Relaxed structures: amorphous C58H42 at 2.018 g/cm³

A learned potential made each cell by melting and quenching, and DFT then relaxed it at 0 K.

A cell of the glass, at a fixed density (C83H60), relaxed in r2SCAN+rVV10:
143
Lattice="9.5467 0 0 0 9.5467 0 0 0 9.5467" pbc="T T T"
C 1.53 2.607 0.005
H 2.691 4.626 0.078
H 9.15 3.301 0.158
C 4.573 5.995 0.229
C 2.256 0.6 0.306
H 7.895 1.332 0.267
C 1.984 8.678 0.316
C 3.366 6.536 0.42
C 2.246 5.536 0.466
C 1.01 1.321 0.608
C 6.263 7.913 0.553
C 7.755 8.023 0.569
H 1.983 3.183 0.793
C 6.305 3.993 0.824
C 6.888 5.435 0.79
C 5.802 6.476 0.89
C 3.148 7.886 0.89
C 4.134 9.035 0.958
C 4.214 1.929 1.079
H 9.425 9.097 1.058
H 5.258 1.623 1.163
H 7.127 3.362 1.179
C 7.914 0.995 1.313
C 3.347 0.734 1.389
C 8.402 9.069 1.393
H 2.044 5.367 1.541
H 8.941 5.224 1.588
C 5.44 8.742 1.567
H 6.911 1.166 1.671
H 3.197 3.706 1.739
C 1.969 8.123 1.771
H 5.907 0.106 1.885
C 7.915 5.421 1.893
H 5.53 6.546 1.936
H 1.272 7.294 1.854
C 0.633 1.585 1.97
C 4.083 3.121 1.975
C 5.28 4.014 1.955
C 8.821 1.836 2.161
H 5.26 8.166 2.471
C 2.766 0.732 2.804
H 8.846 7.54 2.827
C 8.552 8.585 2.85
C 1.627 1.723 2.967
H 3.929 2.793 2.999
C 5.356 4.742 3.093
C 2.289 8.85 3.055
C 8.482 2.672 3.197
C 7.641 5.576 3.192
H 9.407 9.132 3.221
H 6.389 2.303 3.325
H 3.062 4.743 3.445
H 6.569 8.166 3.417
H 3.554 0.945 3.514
H 3.106 8.306 3.539
H 7.023 0.292 3.64
C 6.285 5.651 3.685
C 0.075 3.339 3.753
H 4.614 4.457 3.808
H 2.523 6.37 3.754
H 1.456 8.823 3.755
C 7.366 8.808 3.754
C 7.199 2.714 3.931
C 1.311 2.633 3.962
H 6.913 3.748 4.131
H 9.198 0.93 4.199
C 0.192 4.625 4.182
C 2.713 5.401 4.224
C 8.651 5.555 4.226
H 4.802 1.878 4.289
H 5.222 9.101 4.489
C 5.991 6.464 4.784
H 3.047 3.323 4.885
C 1.47 4.829 4.9
C 1.991 3.321 5.142
H 1.196 6.83 5.092
H 0.064 8.277 5.186
C 7.535 8.533 5.236
C 9.308 0.804 5.261
C 7.22 2.069 5.287
C 4.689 6.684 5.28
C 4.526 9.04 5.311
C 4.737 1.83 5.379
C 8.418 6.228 5.372
H 0.81 0.934 5.498
C 3.621 5.667 5.48
C 7.19 7.046 5.545
H 4.29 2.748 5.694
H 1.633 8.709 5.734
C 8.916 8.963 5.683
C 3.925 0.664 5.778
H 5.251 4.231 5.776
H 6.804 9.119 5.781
C 6.108 1.694 5.907
H 9.096 2.784 5.928
C 1.248 6.037 5.852
C 4.211 7.855 5.857
C 8.514 1.869 5.961
C 4.398 4.662 6.297
C 9.415 6.134 6.482
C 2.586 6.255 6.525
C 2.826 0.61 6.571
C 1.949 2.906 6.612
H 6.921 6.983 6.602
H 9.095 4.088 6.739
C 2.076 8.84 6.726
H 3.761 3.926 6.758
C 3.068 7.685 6.838
H 6.202 1.254 6.896
H 8.356 1.619 7.014
H 6.82 3.474 7.013
H 4.825 5.238 7.125
H 9.345 7.033 7.077
C 9.157 8.94 7.136
H 1.745 3.77 7.239
C 2.369 1.793 7.252
H 4.83 2.752 7.401
C 9.085 4.972 7.368
H 2.652 5.663 7.435
C 0.842 8.842 7.67
H 8.306 8.928 7.805
H 3.466 7.664 7.855
C 6.913 3.894 8.003
H 6.641 7.815 7.98
H 0.012 2.709 8.12
C 7.816 4.971 8.13
H 4.966 8.11 8.317
C 4.934 2.739 8.46
C 0.492 4.739 8.497
H 6.137 9.418 8.519
C 5.97 8.341 8.642
C 2.604 1.78 8.757
C 0.395 3.322 8.935
C 6.051 3.472 8.96
C 1.005 8.206 8.957
C 7.668 5.831 9.143
C 3.964 2.197 9.188
C 0.295 7.017 9.206
H 4.582 5.007 9.34
C 0.978 5.757 9.265
C 8.426 7.041 9.377
H 0.219 0.97 9.5
H 4.322 9.318 9.468

A cell of the glass, at a fixed density (C83H60), relaxed in r2SCAN+rVV10:
143
Lattice="9.5467 0 0 0 9.5467 0 0 0 9.5467" pbc="T T T"
C 6.291 7.632 0.022
C 8.158 3.871 0.138
C 6.702 4.278 0.066
H 1.649 1.75 0.23
H 9.432 0.678 0.296
H 4.341 2.587 0.349
C 8.98 5.12 0.427
H 5.307 7.474 0.464
H 4.082 9.147 0.509
C 4.687 0.5 0.618
C 3.752 1.703 0.607
C 0.957 8.383 0.684
H 8.453 8.818 0.702
H 8.348 5.894 0.837
C 7.175 1.806 0.884
C 4.537 4.987 0.941
H 6.975 7.789 0.861
C 9.379 9.344 0.933
C 5.983 4.848 1.044
C 8.091 2.824 1.214
H 0.195 4.904 1.167
C 2.168 6.302 1.199
H 3.054 6.946 1.266
H 2.139 0.09 1.532
C 1.048 7.271 1.471
C 6.856 0.819 1.807
H 2.472 2.828 1.771
H 1.869 4.285 1.83
C 5.445 0.35 1.928
C 3.112 1.975 1.946
C 2.398 5.163 2.178
H 7.689 5.491 2.174
H 5.445 8.847 2.243
C 3.888 4.983 2.339
C 6.62 5.406 2.303
C 9.248 0.236 2.404
C 2.206 0.792 2.358
H 6.308 6.439 2.444
C 8.32 3.212 2.521
H 4.483 7.138 2.52
C 0.812 1.228 2.718
C 0.244 7.246 2.71
C 7.768 0.469 2.796
H 6.396 2.689 2.865
C 4.126 2.333 2.955
H 2.754 0.21 3.1
H 2.024 5.419 3.142
C 5.038 1.189 3.178
C 9.535 3.619 3.19
C 4.33 3.722 3.2
C 4.203 6.306 3.167
C 9.453 8.541 3.223
C 7.157 3.235 3.39
C 0.806 2.455 3.46
C 9.308 6.189 3.493
C 6.546 4.651 3.621
H 3.296 6.597 3.694
C 0.258 4.827 3.803
H 4.961 6.21 3.936
C 7.152 0.16 4.055
C 5.279 4.087 4.137
C 5.853 0.767 4.241
H 7.312 2.743 4.326
H 8.696 6.578 4.31
C 1.807 2.591 4.413
H 7.093 5.227 4.373
H 2.54 8.187 4.384
H 2.393 1.727 4.628
C 9.259 8.731 4.643
H 2.664 0.313 4.732
H 8.552 1.812 4.863
C 1.235 4.859 4.867
H 1.101 6.954 5.103
C 8.005 9.19 5.072
C 2.024 3.727 5.168
H 8.421 4.251 5.232
C 2.33 8.928 5.159
H 5.53 0.968 5.25
H 3.88 1.963 5.402
C 1.606 6.071 5.421
H 5.79 7.312 5.448
C 5.378 3.524 5.479
C 0.875 8.919 5.496
H 6.276 2.924 5.587
H 4.288 8.74 5.726
C 8.632 2.134 5.887
H 7.456 7.019 5.882
C 4.172 2.775 6.061
C 8.476 3.585 6.065
C 3.091 3.802 6.112
H 5.596 4.368 6.145
H 0.102 1.896 6.155
C 2.644 6.134 6.308
C 6.479 7.257 6.295
C 3.359 8.677 6.307
H 6.655 1.619 6.366
C 7.739 9.398 6.543
H 5.644 9.155 6.625
H 9.031 6.001 6.663
C 7.638 1.388 6.758
H 1.697 1.54 6.824
C 3.292 4.973 6.792
C 3.339 7.271 6.818
C 0.589 9.269 6.76
H 6.169 6.419 6.905
C 6.492 8.614 7.02
H 8.821 7.713 7.225
C 4.737 2.197 7.299
C 8.517 4.076 7.284
C 8.891 8.792 7.312
C 3.513 0.073 7.474
C 1.268 0.772 7.47
C 8.664 5.511 7.567
C 4.659 0.948 7.758
H 5.478 2.832 7.761
H 5.247 4.999 7.778
H 7.718 5.976 7.84
C 4.187 6.852 7.764
H 1.556 4.387 7.881
C 4.234 5.368 7.923
H 0.515 1.252 8.092
C 7.631 1.955 8.139
H 4.766 7.525 8.342
H 1.609 7.895 8.261
C 2.38 0.31 8.407
C 8.561 3.13 8.429
H 8.856 9.061 8.353
H 2.608 2.411 8.496
H 0.056 2.812 8.591
C 1.401 5.17 8.606
C 6.416 8.791 8.583
H 6.176 3.929 8.743
C 0.045 5.727 8.732
H 7.41 9.108 8.834
C 5.61 0.56 8.907
H 0.107 6.796 8.908
C 6.728 1.586 9.086
H 6.573 6.693 9.103
C 1.937 8.526 9.1
C 2.574 1.587 9.213
C 3.759 5.107 9.361
H 2.851 8.022 9.407
C 2.36 5.522 9.47

A cell of the glass, at a fixed density (C83H60), relaxed in r2SCAN+rVV10:
143
Lattice="9.5467 0 0 0 9.5467 0 0 0 9.5467" pbc="T T T"
C 8.708 8.563 0.086
H 1.545 0.399 0.175
C 6.262 6.074 0.321
C 2.358 9.277 0.371
H 7.019 5.366 0.629
C 2.162 2.753 0.937
C 4.345 7.458 0.895
H 7.377 0.241 1.032
H 1.611 1.828 1.033
C 3.68 2.457 0.972
C 0.427 5.174 0.987
C 9.309 6.356 1.05
H 4.177 3.405 1.208
C 5.306 6.413 1.206
H 7.084 8.09 1.316
C 7.863 8.856 1.258
H 5.84 0.531 1.547
C 2.272 8.509 1.49
H 0.299 0.798 1.565
H 6.032 2.264 1.615
H 3.212 4.855 1.599
C 3.242 7.557 1.721
H 1.916 3.318 1.836
H 0.342 4.481 1.812
H 8.708 6.57 1.923
H 3.659 0.535 1.98
H 8.412 2.16 2.033
C 5.608 1.413 2.131
C 4.09 1.517 2.095
H 7.403 3.567 2.093
H 5.584 4.645 2.286
H 0.617 7.715 2.293
C 0.276 0.223 2.49
C 3.574 5.283 2.535
C 5.059 5.596 2.458
C 1.217 8.605 2.498
C 8.476 9.114 2.605
C 7.982 2.888 2.727
C 2.955 6.587 2.733
H 6.117 8.319 2.782
H 3.705 1.883 3.038
H 7.351 6.145 3.045
H 4.422 8.634 3.045
H 7.792 0.221 3.102
H 8.803 3.46 3.161
H 8.57 8.199 3.201
H 0.482 0.92 3.312
H 3.65 3.391 3.438
C 6.21 1.336 3.473
H 1.299 4.188 3.544
C 5.369 8.518 3.546
H 7.051 4.55 3.64
C 3.418 4.401 3.74
C 7.208 2.179 3.816
C 2.207 6.894 3.786
C 6.962 5.588 3.907
C 1.769 8.308 3.877
C 5.479 5.951 3.962
H 2.59 8.995 4.129
H 2.35 1.691 4.214
H 5.498 3.139 4.165
C 5.738 0.209 4.33
C 2.009 4.435 4.342
H 7.599 8.869 4.461
C 5.312 7.394 4.556
H 0.995 8.436 4.628
C 4.513 4.867 4.749
C 1.743 5.904 4.768
H 8.678 6.47 4.754
H 4.86 0.471 4.935
H 0.675 6.049 4.908
H 4.318 7.428 4.973
C 5.351 3.671 5.087
C 7.833 5.868 5.113
C 2.628 2.067 5.203
H 3.689 2.196 5.231
C 6.888 9.245 5.171
C 7.533 2.378 5.293
H 9.198 9.211 5.276
C 1.819 3.344 5.446
C 0.439 2.664 5.502
C 8.739 3.259 5.472
C 6.3 7.892 5.796
C 7.607 0.866 5.919
C 0.593 1.35 5.881
C 8.448 4.64 5.943
C 3.862 5.418 5.931
C 6.494 3.406 6.034
H 2.347 0.081 6.106
C 9.054 0.374 6.103
C 2.469 6.057 6.087
C 7.097 6.66 6.146
C 2.025 1.115 6.222
H 5.169 1.719 6.158
H 0.463 7.449 6.235
H 3.411 7.985 6.192
C 5.189 2.788 6.276
H 9.332 5.053 6.414
H 4.706 9.011 6.634
H 7.128 0.987 6.873
C 1.895 3.839 6.884
C 2.919 7.295 6.863
H 4.512 3.169 7.016
C 7.308 4.423 6.969
C 5.542 8.431 7.003
C 1.741 5.197 7.085
C 4.427 5.491 7.121
C 0.18 7.784 7.221
C 6.873 5.922 7.251
C 9.203 9.055 7.337
H 4.265 0.88 7.45
H 2.176 7.859 7.399
H 6.215 9.16 7.441
H 5.214 4.878 7.486
C 2.235 1.509 7.715
C 3.913 6.643 7.842
H 9.474 2.549 8.011
C 1.952 2.974 7.969
H 1.439 0.965 8.218
C 1.099 5.658 8.241
C 5.131 7.559 8.161
C 3.6 1.02 8.29
C 8.448 2.455 8.307
C 7.637 3.707 8.349
C 0.392 6.918 8.318
C 6.381 6.708 8.518
H 3.947 3.062 8.595
H 7.192 7.434 8.622
C 8.707 9.487 8.588
C 7.954 1.232 8.682
H 3.406 6.385 8.773
C 6.296 3.46 8.92
H 8.201 4.469 8.908
C 6.57 1.108 8.951
C 5.743 2.222 9.012
H 6.146 0.138 9.149
C 4.244 2.157 9.127
H 5.636 4.295 9.099
C 3.487 9.302 9.115
C 1.747 3.508 9.257
C 4.471 8.301 9.322
C 1.125 4.774 9.362
C 9.339 7.3 9.528

A cell of the glass, at a fixed density (C82H60), relaxed in r2SCAN+rVV10:
142
Lattice="9.5104 0 0 0 9.5104 0 0 0 9.5104" pbc="T T T"
H 0.962 3.368 0.11
C 3.976 1.502 0.15
C 8.044 7.647 0.249
C 9.471 8.031 0.163
C 4.643 5.539 0.344
C 4.493 4.167 0.416
H 4.889 9.317 0.429
C 0.605 6.706 0.457
C 1.087 4.328 0.564
C 1.582 0.325 0.703
C 5.257 8.34 0.679
H 2.282 9.012 0.84
C 3.101 2.236 0.925
C 0.199 9.36 0.873
H 7.712 0.229 0.99
H 8.957 2.828 1.015
C 3.324 3.589 0.991
C 8.676 0.646 1.173
C 2.269 4.524 1.237
C 3.824 6.327 1.179
C 2.578 5.843 1.547
C 4.194 7.653 1.464
C 7.44 7.658 1.511
C 2 1.488 1.596
C 8.528 2.055 1.652
H 7.461 2.286 1.724
C 6.296 8.527 1.714
H 1.17 2.155 1.805
H 7.287 5.056 1.804
C 1.364 6.679 1.759
H 1.639 7.694 1.984
H 8.988 5.161 2.071
C 8.029 5.423 2.525
C 6.135 0.036 2.637
H 0.787 6.325 2.622
C 7.855 6.918 2.645
C 3.675 8.265 2.564
C 4.912 0.85 2.74
H 8.939 2.2 2.653
C 3.725 0.171 2.751
H 0.808 8.925 2.761
C 2.411 0.854 2.97
H 3.04 2.986 3.04
C 5.026 2.226 3.243
C 4.008 3.121 3.446
C 1.235 0.064 3.51
H 1.049 4.641 3.472
H 2.621 6.634 3.555
C 7.062 0.34 3.685
H 0.436 0.788 3.708
H 2.566 1.643 3.697
H 8.513 3.756 3.731
C 6.292 2.648 3.762
C 7.858 4.606 3.837
H 3.364 5.052 3.82
C 3.3 7.444 3.756
C 6.487 4.047 3.928
C 7.863 7.485 3.879
C 5.463 4.916 4.016
H 5.668 5.979 3.98
H 4.253 6.989 4.039
C 4.115 4.379 4.224
C 7.139 1.628 4.252
C 7.741 8.833 4.334
H 1.974 3.503 4.419
C 1.155 4.202 4.463
H 0.291 3.589 4.634
H 0.737 7.916 4.657
C 1.442 8.741 4.745
H 3.588 0.644 5.046
H 1.5 6.197 4.974
C 8.194 6.724 5.008
C 2.809 8.175 4.955
C 8.157 5.396 5.083
H 4.778 8.93 5.069
C 7.996 1.803 5.345
H 3.138 2.255 5.282
H 1.445 1.657 5.484
H 5.325 2.151 5.467
C 1.403 5.271 5.527
C 3.793 9.18 5.463
C 8.289 8.974 5.628
H 1.179 9.29 5.637
H 8.095 2.809 5.7
H 2.73 7.398 5.707
C 3.795 4.199 5.77
H 5.693 6.435 5.95
C 8.583 0.766 6.062
H 0.47 2.917 6.131
H 5.861 8.182 6.084
C 3.506 2.747 6.178
C 8.445 7.582 6.206
H 4.704 4.512 6.296
C 2.667 5.016 6.348
H 5.868 0.302 6.415
C 1.106 2.097 6.417
C 4.864 2.142 6.443
C 8.437 4.984 6.497
C 5.914 7.255 6.637
H 1.114 7.603 6.585
H 8.442 3.926 6.692
C 0.388 5.58 6.674
H 3.064 5.964 6.699
C 0.216 7.072 6.855
H 5.444 2.877 6.996
C 3.865 9.37 6.977
C 5.119 0.765 7.064
C 0.125 1.14 7.098
C 2.305 2.721 7.164
C 7.348 7.136 7.198
H 2.986 0.445 7.264
H 0.621 0.222 7.438
C 7.516 5.702 7.44
H 2.866 7.504 7.396
C 2.178 4.235 7.579
C 5.013 7.292 7.832
C 3.718 8.052 7.789
H 6.805 1.554 7.93
C 0.947 5.038 7.923
H 0.095 7.171 7.901
H 8.99 2.962 8.014
H 2.541 2.153 8.06
H 7.28 3.235 8.241
H 7.44 8.943 8.234
C 5.909 1.09 8.317
C 9.155 1.922 8.282
H 2.904 4.354 8.38
C 6.609 5.226 8.353
C 7.239 7.919 8.564
C 6.544 3.879 8.677
H 0.153 8.374 8.66
H 8.286 1.514 8.764
H 3.406 8.278 8.808
H 6.222 0.239 8.878
C 5.554 6.142 8.892
H 0.44 1.937 9.009
C 5.835 7.632 8.992
H 1.69 0.59 9.154
C 5.161 1.973 9.198
H 3.649 0.534 9.343
C 5.475 3.328 9.344
C 0.643 5.439 9.259

A cell of the glass, at a fixed density (C83H60), relaxed in r2SCAN+rVV10:
143
Lattice="9.5467 0 0 0 9.5467 0 0 0 9.5467" pbc="T T T"
H 4.367 0.987 0.119
C 2.344 6.751 0.145
H 7.434 9.268 0.137
H 5.355 7.882 0.192
H 8.168 1.477 0.258
C 1.655 5.417 0.415
C 6.29 7.35 0.366
H 8.422 7.834 0.37
C 3.792 4.275 0.652
H 5.624 3.156 0.812
H 5.749 0.447 0.936
C 4.551 3.023 0.93
H 3.379 8.474 0.851
C 8.944 1.652 0.99
C 2.484 4.345 1.026
C 9.521 2.897 1.059
H 1.819 0.787 1.212
H 8.233 5.988 1.37
C 2.85 7.685 1.388
H 6.845 1.705 1.46
H 6.861 4.892 1.453
C 1.114 0.07 1.602
C 9.36 0.462 1.673
C 6.246 0.879 1.811
H 4.654 5.387 1.828
C 6.281 6.876 1.846
C 7.321 5.766 1.915
C 2.06 3.399 1.991
H 1.296 5.533 2.143
C 1.646 8.345 2.141
C 4.237 2.389 2.217
H 7.678 3.399 2.243
C 0.736 3.163 2.253
C 8.396 9.137 2.283
C 4.966 6.244 2.396
C 7.061 9.326 2.38
C 0.572 7.424 2.489
C 3.883 7.302 2.561
C 2.969 2.509 2.663
C 8.898 7.88 2.708
C 5.146 1.334 2.764
C 6.266 8.148 2.847
C 4.813 8.459 2.819
H 7.592 5.472 2.922
C 0.942 6.107 2.977
C 4.336 0.14 3.053
H 8.251 7.196 3.198
H 7.266 2.052 3.257
C 7.474 3.105 3.261
H 0.066 5.58 3.343
C 3.011 0.262 3.47
C 2.374 1.458 3.466
C 0.321 2.628 3.527
H 6.61 3.651 3.607
H 3.924 4.169 3.582
H 5.577 1.731 3.693
C 2.235 8.591 3.678
C 5.288 5.74 3.752
C 3.012 7.28 3.831
C 1.062 1.587 4.007
H 2.525 5.195 4.04
C 2.012 6.152 4.038
C 8.673 3.244 4.135
H 7.754 0.647 4.247
C 4.68 4.625 4.188
C 6.66 7.686 4.293
H 8.903 4.296 4.352
C 6.256 6.392 4.574
H 3.673 7.301 4.705
C 1.2 8.831 4.72
C 0.638 0.506 4.874
H 3.809 2.33 5.049
H 8.452 2.808 5.096
C 7.784 0.235 5.249
H 2.186 3.703 5.247
C 7.582 8.307 5.204
C 5.185 3.891 5.272
H 0.381 5.8 5.32
C 1.326 6.325 5.371
C 4.689 2.664 5.57
C 6.86 5.638 5.595
H 6.9 0.636 5.735
H 3.013 0.884 5.689
H 3.652 8.796 5.733
C 1.137 7.774 5.772
C 9.089 0.681 5.909
C 6.398 4.342 5.868
H 1.798 2.221 6.096
C 8.272 7.514 6.124
H 9.05 1.724 6.21
C 1.742 3.303 6.157
H 0.69 3.579 6.151
H 1.895 5.839 6.152
C 3.519 0.165 6.305
C 7.959 6.164 6.294
H 2.022 8.004 6.358
C 5.305 1.828 6.505
C 7.101 3.535 6.73
C 4.79 0.623 6.819
H 3.586 6.035 6.782
C 9.535 7.973 6.817
C 0.001 9.432 7.073
H 2.865 9.48 7.15
C 6.519 2.277 7.23
C 8.633 5.35 7.237
H 7.264 1.484 7.263
H 3.511 3.699 7.303
H 4.909 6.991 7.335
H 3.313 7.7 7.298
H 6.074 8.564 7.292
C 2.431 3.787 7.389
C 8.224 4.031 7.375
C 3.859 6.803 7.517
H 2.207 4.823 7.593
H 5.477 4.854 7.643
C 5.464 9.322 7.794
H 6.545 6.745 7.937
C 0.809 0.374 8.032
C 0.445 7.159 8.013
H 0.968 1.443 8.125
C 0.028 5.864 8.166
H 6.266 2.422 8.294
H 2.108 3.23 8.263
H 6.117 0.335 8.45
H 4.255 2.248 8.43
H 8.511 2.208 8.4
C 8.767 3.247 8.394
H 7.625 8.132 8.407
H 4.728 8.802 8.398
C 5.599 5.029 8.706
C 1.45 7.683 8.849
C 1.652 9.041 8.784
C 6.488 6.233 8.887
C 3.557 6.297 8.878
H 6.098 4.151 9.095
H 7.491 5.869 9.056
H 2.522 9.49 9.229
C 0.503 5.068 9.294
C 4.277 5.224 9.284
C 9.454 3.757 9.448
H 2.926 1.989 9.546
C 4.011 1.989 9.452
C 7.503 8.213 9.482
